Relaxed point defects in BaAlBO4 (P21/c)

Each is one defect in a periodic cell, named by the atoms that it adds and removes. Nearby atoms may have rearranged, and its site needn't be the most stable one. Unless it was free, the lattice is the bulk crystal's, which may come from another functional.

Al in place of one O atom (Al17B16Ba16O63, charge +1), loosely relaxed in r2SCAN:
112
Lattice="8.9096 -5.5057 -0.2702 8.9096 5.5057 -0.2702 -0.672 0 16.7534" pbc="T T T"
O 10.937 -1.043 -0.121
O 9.381 0.919 -0.028
O 1.927 -0.888 0.135
O 12.375 0.851 0.22
B 9.584 -0.548 0.323
B 9.488 4.957 0.266
O 3.462 0.9 0.476
B 12.001 -0.379 0.564
Al 7.979 -3.592 0.741
B 3.052 -0.315 0.826
Ba 15.241 -0.854 1.589
O 9.215 4.786 1.636
O 12.51 -1.048 1.679
O 9.424 -0.836 1.712
Ba 6.429 -0.595 1.783
Ba 10.799 2.286 1.777
Ba 10.99 -3.18 1.915
O 3.531 -1.055 1.888
Al 9.457 -0.562 3.437
Al 12.483 -0.611 3.425
Al 9.398 4.971 3.398
O 13.825 0.485 3.548
Al 3.538 -0.665 3.639
O 8.154 0.563 3.736
O 8.105 -4.965 3.815
O 4.826 0.499 3.777
O 10.993 0.183 3.87
O 9.267 3.313 3.938
O 12.577 -2.256 4.046
O 6.448 2.874 4.022
O 6.46 -2.546 4.116
O 9.321 -2.18 4.097
O 2.046 0.149 4.072
Al 13.889 2.11 4.216
O 3.639 -2.295 4.266
Al 8.017 -3.306 4.406
Al 8.021 2.183 4.39
Al 4.961 2.086 4.503
Ba 15.581 -0.431 5.814
O 13.824 1.639 5.94
O 8.18 -3.629 6.135
Ba 6.702 -0.456 6.071
O 8.179 1.908 6.109
Ba 11.04 2.11 6.133
Ba 11.022 -3.402 6.169
O 4.939 1.607 6.21
B 5.472 -3.144 7.259
O 14.006 -1.933 7.308
B 5.485 2.341 7.26
B 7.946 -3.273 7.502
B 7.952 2.241 7.492
O 5.104 -1.904 7.577
O 8.122 -1.796 7.824
O 8.124 3.713 7.823
O 6.581 -3.768 7.922
O 6.6 1.73 7.917
O 10.575 -1.72 8.294
O 10.576 3.785 8.291
O 9.038 -3.696 8.403
O 9.047 1.809 8.378
O 12.049 1.914 8.631
B 9.214 -2.219 8.713
B 9.217 3.282 8.709
O 3.145 1.929 8.944
B 11.674 -2.336 8.974
B 11.676 3.149 8.954
O 12.211 -1.604 10.031
Ba 6.114 -2.11 10.06
O 8.989 -1.86 10.085
Ba 6.11 3.378 10.072
O 8.989 3.624 10.089
Ba 10.465 0.46 10.151
O 3.306 -1.646 10.293
Ba 1.566 0.444 10.411
Al 12.174 -2.096 11.745
Al 9.134 -2.215 11.791
Al 9.132 3.294 11.804
O 13.495 2.264 11.944
Al 3.263 -2.116 12.012
O 7.858 -3.361 12.109
O 7.856 2.153 12.135
O 10.691 -2.929 12.177
O 15.076 -0.174 12.184
O 4.582 2.273 12.177
O 10.686 2.577 12.188
O 6.15 -0.176 12.342
O 8.981 -0.614 12.484
O 12.265 -0.5 12.465
O 8.999 4.9 12.496
Al 13.577 0.636 12.592
O 3.353 -0.496 12.684
Al 7.728 -4.963 12.795
Al 7.701 0.531 12.764
Al 4.67 0.64 12.803
Ba 6.316 -2.236 14.292
O 13.571 1.078 14.335
Ba 6.304 3.152 14.366
O 7.916 -4.569 14.521
Ba 10.672 0.64 14.46
O 7.776 0.813 14.491
O 4.659 1.064 14.545
Ba 1.874 0.663 14.665
B 14.03 0.337 15.391
B 5.159 0.353 15.636
B 7.71 -5.051 15.825
O 13.703 -0.883 15.758
B 7.595 0.485 15.876
O 4.766 -0.877 15.955
O 15.195 0.963 16.061
O 7.82 4.525 16.083
O 7.8 -1.012 16.207
O 6.25 0.979 16.321

Al in place of one O atom (Al17B16Ba16O63, charge +3), relaxed in r2SCAN:
112
Lattice="8.9096 -5.5057 -0.2702 8.9096 5.5057 -0.2702 -0.672 0 16.7534" pbc="T T T"
O 11.218 -0.263 -0.166
O 9.211 1.145 -0.05
O 9.386 -4.505 0.097
B 9.776 -0.239 0.29
B 9.478 5.006 0.316
B 3.003 -1.379 0.353
O 12.996 1.287 0.425
B 12.365 0.045 0.564
O 3.483 -0.875 1.532
Ba 15.503 -0.6 1.52
O 12.692 -0.82 1.57
O 9.686 -0.632 1.666
O 9.387 4.543 1.66
Ba 10.925 -3.145 1.794
Ba 6.816 -0.793 1.975
Ba 10.618 2.206 1.964
Al 3.637 -0.589 3.312
Al 12.669 -0.585 3.355
Al 9.68 -0.479 3.442
O 4.978 0.534 3.419
Al 9.553 5.008 3.367
O 14.012 0.495 3.537
O 8.271 -4.865 3.614
O 8.404 0.684 3.692
O 12.677 -2.275 3.813
O 3.792 -2.233 3.925
O 9.402 -2.138 3.895
O 2.204 0.238 3.885
O 11.207 0.2 3.927
O 6.609 -2.55 4.007
O 6.577 2.917 3.996
Al 13.99 2.161 4.082
O 9.405 3.421 4.106
Al 5.064 2.072 4.275
Al 8.164 -3.293 4.356
Al 8.134 2.26 4.442
Ba 15.608 -0.373 5.791
O 13.886 1.798 5.823
O 8.351 -3.632 6.049
Ba 6.793 -0.441 6.043
O 4.954 1.534 5.972
O 8.291 1.867 6.137
Ba 11.164 2.306 6.116
Ba 11.23 -3.162 6.206
B 5.452 2.295 7.033
O 13.892 -2.001 7.066
B 5.541 -3.026 7.164
B 8.073 -3.223 7.396
B 7.921 2.23 7.478
O 5.115 -1.827 7.561
O 8.316 -1.751 7.669
O 6.67 -3.646 7.777
O 6.527 1.704 7.753
O 8.025 3.698 7.799
O 9.095 -3.673 8.355
O 10.454 3.761 8.359
O 10.667 -1.736 8.474
O 8.887 1.818 8.507
O 12.012 1.944 8.638
B 9.247 -2.213 8.704
B 9.068 3.301 8.758
B 11.569 3.149 9.001
O 3.293 1.957 9.138
B 11.731 -2.345 9.192
O 8.858 -1.857 10.04
Ba 5.929 3.06 9.975
Ba 5.929 -2.22 10.069
Ba 10.414 0.45 10.112
O 8.787 3.726 10.102
O 3.197 -1.652 10.34
O 12.232 -1.618 10.281
Ba 1.458 0.452 10.403
Al 8.97 -2.223 11.733
Al 8.929 3.327 11.791
Al 12.055 -2.018 12.016
O 7.731 -3.426 12.061
Al 3.084 -2.062 12.061
O 7.668 2.169 12.132
O 13.326 2.37 12.132
O 10.493 2.603 12.16
O 10.516 -2.834 12.261
O 5.882 -0.143 12.286
O 8.658 -0.655 12.475
O 8.765 4.872 12.589
O 3.048 -0.417 12.664
O 12.059 -0.373 12.685
O 14.825 -0.055 12.664
Al 7.418 0.555 12.704
O 4.346 2.292 12.739
Al 7.536 -4.959 12.897
Al 13.337 0.8 12.882
Al 4.45 0.559 12.994
Ba 10.234 0.77 14.223
Ba 6.671 -2.181 14.263
O 7.505 0.767 14.472
O 7.883 -4.462 14.571
Ba 1.58 0.687 14.558
Ba 6.205 3.181 14.574
O 13.195 1.496 14.695
O 4.442 0.383 14.801
B 14.008 0.575 15.511
O 13.656 -0.676 15.692
B 5.136 -0.159 15.826
B 7.587 -4.846 15.931
B 7.558 0.431 15.875
O 15.143 1.228 16.028
O 8.174 -0.937 16.131
Al 12.649 2.702 16.07
O 7.618 4.708 16.241
O 4.995 -1.483 16.258
O 6.157 0.576 16.427
O 1.093 -1.062 16.639

Al in place of one O atom (Al17B16Ba16O63, charge +5), loosely relaxed in r2SCAN:
112
Lattice="8.9096 -5.5057 -0.2702 8.9096 5.5057 -0.2702 -0.672 0 16.7534" pbc="T T T"
O 11.147 -0.074 -0.129
O 9.023 1.141 -0.049
O 9.159 -4.334 0.13
B 9.688 -0.199 0.289
O 12.978 1.348 0.448
B 3.112 -0.867 0.641
B 12.282 0.125 0.61
B 0.261 -0.171 0.82
O 12.61 -0.754 1.59
O 9.719 4.81 1.65
Ba 15.386 -0.783 1.714
O 9.621 -0.59 1.663
O 3.682 -0.375 1.668
Ba 10.896 -3.049 1.866
Ba 10.549 2.248 1.903
Ba 6.775 -0.603 2.059
Al 12.617 -0.524 3.393
Al 9.636 -0.42 3.446
O 8.279 -4.786 3.511
Al 3.685 -0.484 3.55
O 13.988 0.525 3.522
Al 0.689 -0.389 3.722
O 5.061 0.551 3.72
O 8.389 0.772 3.686
O 3.761 -2.207 3.799
O 12.665 -2.223 3.811
O 6.567 -2.494 3.938
O 9.375 -2.079 3.885
O 11.161 0.276 3.911
Al 13.964 2.207 4.037
O 6.55 2.982 4.036
O 9.343 3.486 3.993
O 2.236 0.314 4.085
Al 8.115 -3.228 4.309
Al 5.052 2.16 4.428
Al 8.114 2.326 4.464
O 13.851 1.872 5.774
Ba 15.59 -0.31 5.874
O 8.292 -3.586 5.996
Ba 6.753 -0.341 6.124
O 4.922 1.691 6.122
O 8.263 1.96 6.149
Ba 11.151 -3.222 6.208
Ba 11.119 2.213 6.156
B 5.5 -2.972 7.13
O 13.959 -1.853 7.223
B 5.456 2.424 7.177
B 8.04 -3.191 7.356
O 5.071 -1.78 7.546
B 7.936 2.305 7.515
O 6.63 -3.598 7.74
O 8.3 -1.736 7.674
O 6.553 1.802 7.841
O 8.092 3.766 7.84
O 9.072 -3.688 8.285
O 10.668 -1.765 8.44
O 10.535 3.742 8.35
O 8.937 1.85 8.491
O 12.042 1.875 8.597
B 9.253 -2.243 8.675
B 9.146 3.319 8.767
O 3.311 1.93 8.996
B 11.638 3.089 8.978
B 11.757 -2.39 9.115
Ba 5.993 -2.139 9.99
O 8.884 -1.929 10.029
Ba 6.015 3.282 10.012
Ba 10.433 0.395 10.063
O 8.891 3.744 10.125
O 12.247 -1.719 10.241
O 3.283 -1.745 10.325
Ba 1.571 0.429 10.277
Al 9.013 -2.305 11.707
Al 9.001 3.281 11.791
Al 3.128 -2.085 12.05
Al 12.08 -2.089 11.976
O 7.791 -3.505 12.108
O 7.749 2.099 12.086
O 5.875 -0.173 12.219
O 13.377 2.375 12.233
O 10.556 2.57 12.182
O 10.55 -2.908 12.254
O 14.789 -0.175 12.439
O 8.625 -0.761 12.466
O 3.017 -0.399 12.552
O 12.02 -0.417 12.569
Al 7.426 0.5 12.622
Al 16.387 0.461 12.584
Al 13.329 0.71 12.742
O 8.688 4.735 12.727
O 4.389 2.268 12.794
Al 4.443 0.523 12.934
Ba 6.67 -2.12 14.075
Ba 10.231 0.695 14.142
Ba 1.546 0.617 14.43
O 7.451 0.686 14.412
Ba 6.427 3.122 14.42
O 7.611 -4.564 14.598
O 13.168 1.104 14.622
O 4.373 0.117 14.708
B 13.901 0.172 15.436
O 13.701 -1.063 15.704
B 5.037 -0.343 15.769
B 7.488 0.347 15.817
B 7.418 -4.826 15.938
O 8.198 -0.964 16.083
O 14.87 1.073 16.147
Al 13.343 2.194 16.102
O 4.799 -1.645 16.304
O 6.069 0.356 16.344
O 1.86 -1.333 16.394
O 7.603 4.743 16.426

Al in place of one O atom (Al17B16Ba16O63, charge -1), relaxed in r2SCAN:
112
Lattice="8.9096 -5.5057 -0.2702 8.9096 5.5057 -0.2702 -0.672 0 16.7534" pbc="T T T"
O 10.927 -0.859 -0.068
O 9.437 -4.643 0.099
O 9.29 1.013 0.091
O 10.74 4.201 0.166
B 9.504 -0.466 0.35
B 9.465 4.873 0.421
O 12.195 1.077 0.516
B 11.936 -0.254 0.705
O 3.597 0.298 0.835
Al 13.291 2.601 0.871
B 3.198 -1.037 0.954
Ba 15.277 -0.207 1.475
Ba 6.287 -0.478 1.569
Ba 10.991 -3.339 1.722
O 12.535 -1.013 1.673
O 9.31 -0.908 1.696
O 8.995 4.56 1.755
Ba 10.268 2.241 2.064
Al 12.46 -0.698 3.444
Al 9.402 -0.603 3.427
Al 9.33 4.984 3.44
Al 3.503 -0.845 3.525
O 4.771 0.397 3.735
O 13.785 0.383 3.714
O 8.221 0.671 3.681
O 8.101 -4.855 3.774
O 2.033 0.108 3.887
O 10.959 0.098 3.86
O 12.483 -2.367 3.998
O 6.369 2.832 4.142
O 9.261 -2.158 4.182
Al 13.803 2.101 4.195
O 9.142 3.439 4.251
O 6.444 -2.591 4.392
Al 8.01 -3.301 4.548
Al 4.879 1.992 4.467
Al 7.944 2.196 4.507
O 3.532 -2.277 4.56
Ba 15.534 -0.444 5.753
Ba 6.555 -0.493 6.045
O 13.77 1.583 5.998
O 8.3 -3.776 6.231
Ba 11.017 -3.371 6.152
O 4.843 1.564 6.213
O 8.144 1.759 6.191
Ba 11.008 2.005 6.17
O 13.964 -1.937 7.242
B 5.415 2.318 7.238
B 5.443 -3.188 7.273
B 7.957 -3.309 7.547
B 7.895 2.184 7.536
O 5.089 -1.948 7.627
O 8.105 -1.804 7.747
O 8.066 3.674 7.803
O 6.585 -3.795 7.923
O 6.512 1.711 7.937
O 10.534 -1.656 8.303
O 10.527 3.776 8.25
O 8.97 1.806 8.474
O 8.991 -3.626 8.557
B 9.158 -2.132 8.721
O 12.007 1.933 8.659
B 9.173 3.297 8.7
B 11.668 -2.254 8.938
O 3.109 1.998 8.931
B 11.641 3.185 8.926
O 12.285 -1.477 9.917
Ba 6.134 -2.057 10.035
Ba 6.146 3.463 10.006
O 8.882 -1.641 10.053
O 8.978 3.718 10.064
O 3.286 -1.57 10.228
Ba 10.483 0.517 10.198
Ba 1.595 0.513 10.456
Al 12.239 -2.012 11.63
Al 9.144 -2.113 11.738
O 13.535 2.32 11.776
Al 9.163 3.343 11.768
O 10.726 -2.8 11.945
Al 3.311 -2.046 11.948
O 4.626 2.334 12.015
O 7.927 -3.314 12.056
O 7.895 2.199 12.074
O 15.174 -0.068 12.206
O 10.734 2.647 12.158
O 12.36 -0.43 12.386
O 9.008 -0.558 12.543
O 6.182 -0.068 12.47
Al 13.651 0.741 12.518
O 9.073 4.926 12.481
O 3.403 -0.432 12.626
Al 7.856 -4.89 12.811
Al 7.749 0.625 12.815
Al 4.667 0.761 12.789
O 13.571 1.263 14.22
Ba 6.498 -2.264 14.377
Ba 6.327 3.345 14.391
O 8.129 -4.549 14.508
Ba 10.815 0.652 14.5
O 7.951 1.031 14.512
O 4.545 1.374 14.482
Ba 2.017 0.043 14.978
B 14.099 0.544 15.294
B 5.182 0.561 15.421
O 4.849 -0.708 15.55
O 13.551 -0.6 15.71
B 7.754 -4.974 15.828
B 7.625 0.625 15.851
O 15.291 1.063 15.852
O 7.794 -0.866 16.144
O 7.812 4.554 16.102
O 6.242 1.143 16.164

Al in place of one O atom (Al17B16Ba16O63, charge -3), relaxed in r2SCAN:
112
Lattice="8.9096 -5.5057 -0.2702 8.9096 5.5057 -0.2702 -0.672 0 16.7534" pbc="T T T"
O 9.365 -4.528 0.003
Al 4.573 -2.29 0.006
O 10.882 -1.114 0.026
O 9.417 0.925 0.087
B 9.513 -0.569 0.378
B 9.478 5.011 0.449
O 1.906 -0.977 0.587
O 12.349 0.694 0.562
B 11.923 -0.543 0.791
O 3.673 0.703 0.825
B 3.203 -0.571 1.296
Ba 15.045 0.209 1.377
O 9.204 -0.951 1.72
O 8.929 4.749 1.747
Ba 10.8 -3.39 1.788
O 12.453 -1.286 1.838
Ba 6.203 -0.264 1.776
Ba 10.795 2.389 1.786
Al 9.314 -0.598 3.423
Al 12.356 -0.684 3.513
Al 9.212 4.953 3.463
Al 3.279 -0.6 3.563
O 13.608 0.524 3.687
O 7.937 -4.913 3.843
O 8.042 0.56 3.768
O 10.849 0.14 3.856
O 4.623 0.512 3.931
O 9.142 3.329 4.13
O 9.178 -2.17 4.191
O 6.356 -2.562 4.271
O 3.505 -2.217 4.338
O 12.458 -2.229 4.326
O 1.816 0.162 4.313
Al 13.733 2.174 4.284
O 6.334 2.848 4.278
Al 7.91 -3.308 4.52
Al 7.913 2.159 4.469
Al 4.819 2.088 4.643
Ba 15.417 -0.439 5.776
Ba 6.562 -0.459 6.034
O 13.713 1.694 6.029
Ba 10.889 -3.563 6.125
Ba 10.909 2.103 6.065
O 8.119 -3.739 6.223
O 8.159 1.743 6.173
O 4.831 1.567 6.361
B 5.393 -3.11 7.339
O 14.034 -1.943 7.391
B 5.444 2.307 7.356
B 7.93 2.177 7.521
B 7.878 -3.293 7.562
O 5.081 -1.853 7.655
O 8.096 3.673 7.746
O 8.076 -1.801 7.774
O 6.503 -3.752 7.988
O 6.58 1.685 7.981
O 10.537 -1.734 8.237
O 10.547 3.815 8.217
O 9.032 1.82 8.435
O 8.954 -3.664 8.509
O 12.004 1.944 8.54
B 9.171 -2.171 8.696
B 9.199 3.309 8.661
O 3.067 1.88 8.834
B 11.668 -2.363 8.851
B 11.67 3.191 8.863
O 12.303 -1.625 9.839
O 8.951 -1.69 10.033
O 8.974 3.721 10.019
Ba 6.196 -1.943 10.077
Ba 10.584 0.456 10.138
Ba 6.225 3.465 10.081
O 3.331 -1.593 10.173
Ba 1.612 0.463 10.457
Al 12.268 -2.114 11.565
O 13.585 2.233 11.63
Al 9.193 -2.148 11.729
Al 9.213 3.298 11.719
O 10.758 -2.878 11.915
Al 3.359 -2.124 11.898
O 15.273 -0.172 11.92
O 7.951 -3.336 11.993
O 4.659 2.243 12.006
O 10.77 2.554 11.956
O 7.938 2.171 12.076
O 12.426 -0.5 12.198
Al 13.75 0.623 12.296
O 6.286 -0.128 12.432
O 9.148 4.894 12.408
O 9.104 -0.571 12.473
O 3.511 -0.524 12.591
Al 7.897 -4.938 12.697
Al 7.85 0.581 12.822
Al 4.761 0.67 12.778
O 13.785 1.002 13.986
O 8.087 -4.619 14.393
Ba 6.457 3.266 14.425
Ba 6.431 -2.344 14.504
O 7.995 0.985 14.517
O 4.713 1.202 14.479
Ba 11.032 0.62 14.661
Ba 2.046 0.011 15.066
B 14.157 0.369 15.149
O 13.555 -0.735 15.597
B 5.231 0.516 15.568
B 7.78 -5.026 15.732
O 15.305 0.887 15.761
O 4.767 -0.696 15.901
B 7.719 0.564 15.865
O 7.982 4.528 16.046
O 7.822 -0.91 16.125
O 6.331 1.096 16.229

Al in place of one O atom (Al17B16Ba16O63, charge +2, atomic moments summing to 0.3 μB), loosely relaxed in r2SCAN:
112
Lattice="8.9096 -5.5057 -0.2702 8.9096 5.5057 -0.2702 -0.672 0 16.7534" pbc="T T T"
O 11.241 -0.029 -0.109
O 1.716 -1.03 -0.025
O 9.157 1.198 -0.036
O 9.288 -4.512 0.203
B 9.782 -0.162 0.282
B 2.997 -1.292 0.387
B 9.412 4.997 0.369
O 13.118 1.367 0.496
B 12.405 0.167 0.613
Ba 15.449 -0.512 1.503
O 12.677 -0.747 1.594
O 9.662 -0.63 1.627
Ba 11.01 -3.157 1.677
O 3.426 -1.072 1.684
O 9.273 4.511 1.705
Ba 10.595 2.244 1.949
Ba 6.702 -0.709 1.968
Al 3.568 -0.624 3.411
Al 12.627 -0.577 3.379
Al 9.636 -0.494 3.4
Al 9.485 5.003 3.395
O 4.905 0.51 3.488
O 13.963 0.502 3.603
O 8.192 -4.889 3.673
O 8.363 0.68 3.664
O 12.644 -2.271 3.82
O 9.358 -2.141 3.878
O 2.132 0.245 3.913
O 11.151 0.191 3.931
O 6.555 -2.541 4.003
O 6.541 2.9 4.021
O 3.729 -2.23 4.116
Al 13.956 2.166 4.148
O 9.369 3.417 4.148
Al 8.118 -3.281 4.341
Al 5.024 2.071 4.296
Al 8.103 2.243 4.442
Ba 15.606 -0.372 5.79
O 13.895 1.782 5.888
O 8.302 -3.589 6.047
Ba 6.758 -0.458 6.048
O 4.918 1.54 6
O 8.27 1.812 6.132
Ba 11.122 2.231 6.094
Ba 11.178 -3.185 6.163
O 13.9 -1.989 7.084
B 5.435 2.3 7.05
B 5.548 -3.042 7.224
B 8.061 -3.216 7.41
B 7.916 2.205 7.469
O 5.14 -1.836 7.618
O 8.298 -1.745 7.706
O 6.682 -3.664 7.83
O 6.516 1.697 7.759
O 8.039 3.676 7.765
O 9.12 -3.675 8.326
O 10.463 3.739 8.324
O 10.68 -1.735 8.44
O 8.885 1.801 8.5
O 11.995 1.904 8.603
B 9.268 -2.221 8.699
B 9.081 3.289 8.731
B 11.581 3.122 8.958
O 3.288 1.942 9.101
B 11.747 -2.353 9.151
Ba 5.957 3.035 9.991
Ba 5.993 -2.193 10.104
O 8.913 -1.894 10.052
Ba 10.426 0.434 10.112
O 8.804 3.733 10.07
O 12.258 -1.63 10.239
O 3.223 -1.678 10.286
Ba 1.469 0.441 10.403
Al 9.018 -2.245 11.75
Al 8.956 3.324 11.764
Al 3.107 -2.074 12.012
Al 12.101 -2.032 11.979
O 7.774 -3.436 12.086
O 7.702 2.152 12.05
O 13.357 2.367 12.085
O 10.52 2.588 12.117
O 5.945 -0.146 12.167
O 10.572 -2.843 12.255
O 8.693 -0.668 12.467
O 3.083 -0.415 12.576
O 12.124 -0.381 12.634
O 8.797 4.855 12.575
Al 7.457 0.559 12.668
O 4.41 2.275 12.658
O 14.879 -0.019 12.758
Al 4.507 0.53 12.89
Al 13.373 0.818 12.876
Al 7.607 -4.963 12.95
Ba 10.276 0.712 14.199
Ba 6.727 -2.187 14.286
O 7.536 0.822 14.426
O 7.995 -4.452 14.609
O 4.58 0.252 14.649
Ba 1.712 0.631 14.63
O 13.146 1.524 14.671
Ba 6.119 3.145 14.652
B 13.975 0.609 15.472
O 13.603 -0.633 15.685
B 5.146 -0.188 15.793
B 7.578 0.465 15.829
B 7.585 -4.845 15.939
O 15.132 1.247 15.939
O 8.284 -0.874 16.038
Al 12.625 2.763 16.064
O 7.582 4.705 16.239
O 5.034 -1.511 16.263
O 6.182 0.548 16.375

Al in place of one O atom (Al17B16Ba16O63, charge +4, atomic moments summing to 0.5 μB), relaxed in r2SCAN:
112
Lattice="8.9096 -5.5057 -0.2702 8.9096 5.5057 -0.2702 -0.672 0 16.7534" pbc="T T T"
O 11.201 -0.011 -0.11
O 9.081 1.185 -0.024
O 9.208 -4.371 0.22
B 9.733 -0.159 0.295
B 2.975 -0.936 0.439
O 13.073 1.356 0.534
B 9.177 5.266 0.491
B 12.351 0.149 0.629
O 12.632 -0.764 1.604
O 9.654 -0.605 1.648
Ba 15.382 -0.585 1.628
O 9.449 4.631 1.64
O 3.499 -0.956 1.65
Ba 10.962 -3.082 1.803
Ba 10.637 2.243 1.932
Ba 6.785 -0.773 1.997
Al 3.63 -0.575 3.435
Al 12.608 -0.56 3.405
Al 9.631 -0.456 3.423
O 4.954 0.558 3.448
O 8.236 -4.851 3.596
O 13.959 0.509 3.583
Al 0.63 -0.459 3.682
O 8.352 0.7 3.672
O 12.646 -2.257 3.821
O 9.36 -2.119 3.853
O 11.146 0.23 3.939
O 2.185 0.271 3.926
O 6.566 -2.544 4.017
O 3.749 -2.215 4.034
O 6.545 2.954 3.955
O 9.369 3.43 4.034
Al 13.959 2.176 4.139
Al 8.132 -3.271 4.343
Al 5.047 2.102 4.293
Al 8.096 2.281 4.409
Ba 15.587 -0.359 5.848
O 13.868 1.788 5.868
O 8.333 -3.601 6.034
O 4.961 1.548 5.978
Ba 6.803 -0.439 6.072
O 8.25 1.914 6.102
Ba 11.113 2.244 6.123
Ba 11.215 -3.204 6.225
B 5.453 2.304 7.043
O 13.895 -1.994 7.08
B 5.54 -3.021 7.188
B 8.073 -3.212 7.393
B 7.918 2.246 7.462
O 5.135 -1.811 7.572
O 8.32 -1.746 7.697
O 6.679 -3.64 7.79
O 6.532 1.711 7.759
O 8.034 3.705 7.809
O 9.116 -3.681 8.32
O 10.473 3.748 8.34
O 10.693 -1.753 8.452
O 8.911 1.808 8.454
O 12.011 1.909 8.594
B 9.276 -2.23 8.699
B 9.093 3.285 8.743
B 11.59 3.118 8.97
O 3.311 1.933 9.115
B 11.746 -2.373 9.179
O 8.92 -1.899 10.048
Ba 5.943 3.062 9.961
Ba 5.981 -2.158 10.053
Ba 10.43 0.437 10.088
O 8.821 3.688 10.096
O 3.226 -1.704 10.313
O 12.229 -1.665 10.286
Ba 1.481 0.428 10.359
Al 8.989 -2.246 11.742
Al 8.945 3.309 11.787
O 7.716 -3.421 12.042
Al 3.093 -2.078 12.035
Al 12.057 -2.051 12.021
O 7.671 2.166 12.128
O 5.883 -0.144 12.223
O 13.344 2.388 12.181
O 10.508 2.598 12.175
O 10.519 -2.853 12.32
O 8.639 -0.672 12.458
O 3.048 -0.407 12.577
O 8.739 4.847 12.599
O 12.08 -0.392 12.655
Al 7.409 0.551 12.674
O 14.854 0.002 12.814
O 4.367 2.283 12.773
Al 7.568 -4.931 12.905
Al 4.456 0.541 12.942
Al 13.323 0.801 12.886
Ba 6.634 -2.141 14.192
Ba 10.206 0.702 14.171
O 7.457 0.766 14.446
Ba 1.634 0.542 14.522
O 8.004 -4.361 14.561
Ba 6.228 3.163 14.562
O 4.435 0.228 14.731
O 13.088 1.399 14.722
B 13.976 0.485 15.477
B 7.583 -4.755 15.838
O 13.66 -0.751 15.767
B 5.081 -0.254 15.808
B 7.518 0.422 15.848
O 15.127 1.173 15.883
Al 12.65 2.59 16.035
O 11.144 3.562 16.004
O 8.232 -0.9 16.077
O 7.79 4.753 16.173
O 4.875 -1.556 16.307
O 6.106 0.462 16.396

Al in place of one O atom (Al17B16Ba16O63, charge -2, atomic moments summing to 0.3 μB), relaxed in r2SCAN:
112
Lattice="8.9096 -5.5057 -0.2702 8.9096 5.5057 -0.2702 -0.672 0 16.7534" pbc="T T T"
O 10.897 -0.937 -0.024
O 9.433 -4.603 0.053
Al 13.205 2.514 0.052
O 9.322 0.99 0.179
B 9.486 -0.492 0.39
B 9.472 4.946 0.503
O 1.876 -1.149 0.596
O 12.279 0.935 0.56
B 11.919 -0.356 0.739
O 3.672 0.465 0.833
B 3.083 -0.699 1.388
Ba 15.203 -0.2 1.459
Ba 6.165 -0.46 1.625
O 12.492 -1.123 1.735
O 9.25 -0.98 1.713
Ba 10.903 -3.339 1.752
O 8.986 4.72 1.842
Ba 10.518 2.358 2.026
Al 9.316 -0.58 3.414
Al 12.378 -0.665 3.467
Al 9.266 5.02 3.55
Al 3.291 -0.63 3.595
O 13.654 0.503 3.67
O 8.097 0.649 3.694
O 4.666 0.481 3.836
O 7.965 -4.872 3.86
O 10.87 0.133 3.854
O 12.442 -2.278 4.145
O 6.339 -2.542 4.21
O 9.156 -2.127 4.204
O 6.323 2.888 4.19
O 9.123 3.412 4.245
O 1.878 0.22 4.345
Al 13.735 2.161 4.262
O 3.486 -2.238 4.375
Al 7.892 -3.266 4.524
Al 7.896 2.202 4.478
Al 4.829 2.067 4.552
Ba 15.453 -0.416 5.796
Ba 6.55 -0.465 6.015
O 13.736 1.695 6.012
Ba 10.893 -3.463 6.115
Ba 10.911 2.066 6.111
O 8.096 -3.669 6.232
O 8.113 1.755 6.17
O 4.835 1.588 6.28
B 5.388 -3.103 7.336
O 14.001 -1.93 7.327
B 5.422 2.321 7.303
B 7.895 2.18 7.524
B 7.86 -3.254 7.582
O 5.063 -1.848 7.647
O 8.04 -1.763 7.819
O 8.071 3.675 7.776
O 6.492 -3.735 8.005
O 6.536 1.696 7.963
O 10.531 3.804 8.213
O 10.502 -1.68 8.264
O 9.004 1.811 8.429
O 8.94 -3.63 8.52
O 11.995 1.942 8.553
B 9.145 -2.139 8.727
B 9.187 3.301 8.672
O 3.046 1.94 8.829
B 11.646 -2.308 8.859
B 11.653 3.191 8.866
O 12.291 -1.564 9.838
O 8.994 3.704 10.038
Ba 6.18 -1.913 10.072
O 8.925 -1.677 10.076
Ba 6.219 3.49 10.05
O 3.308 -1.591 10.178
Ba 10.552 0.484 10.152
Ba 1.615 0.489 10.45
Al 12.285 -2.102 11.548
O 13.587 2.234 11.649
Al 9.222 3.325 11.745
Al 9.196 -2.115 11.771
O 10.767 -2.834 11.926
Al 3.364 -2.123 11.892
O 15.321 -0.155 11.894
O 4.653 2.225 11.919
O 10.78 2.575 12.033
O 7.97 -3.292 12.126
O 7.94 2.212 12.107
O 12.488 -0.514 12.248
Al 13.806 0.631 12.313
O 9.194 4.926 12.431
O 9.111 -0.533 12.528
O 6.299 -0.101 12.494
O 3.542 -0.538 12.612
Al 7.924 -4.931 12.751
Al 4.759 0.701 12.776
Al 7.85 0.635 12.868
O 13.904 0.996 14.006
O 4.668 1.351 14.444
Ba 6.411 3.38 14.407
O 8.033 -4.728 14.473
Ba 6.467 -2.315 14.461
Ba 11.036 0.448 14.478
O 8.026 1.059 14.561
Ba 2.168 -0.223 15.078
B 14.12 0.513 15.291
B 5.246 0.594 15.461
O 4.861 -0.66 15.669
O 13.497 -0.611 15.715
B 7.746 -5.035 15.835
B 7.681 0.647 15.895
O 15.309 0.991 15.923
O 7.795 -0.849 16.148
O 6.292 1.183 16.201
O 7.844 4.506 16.208
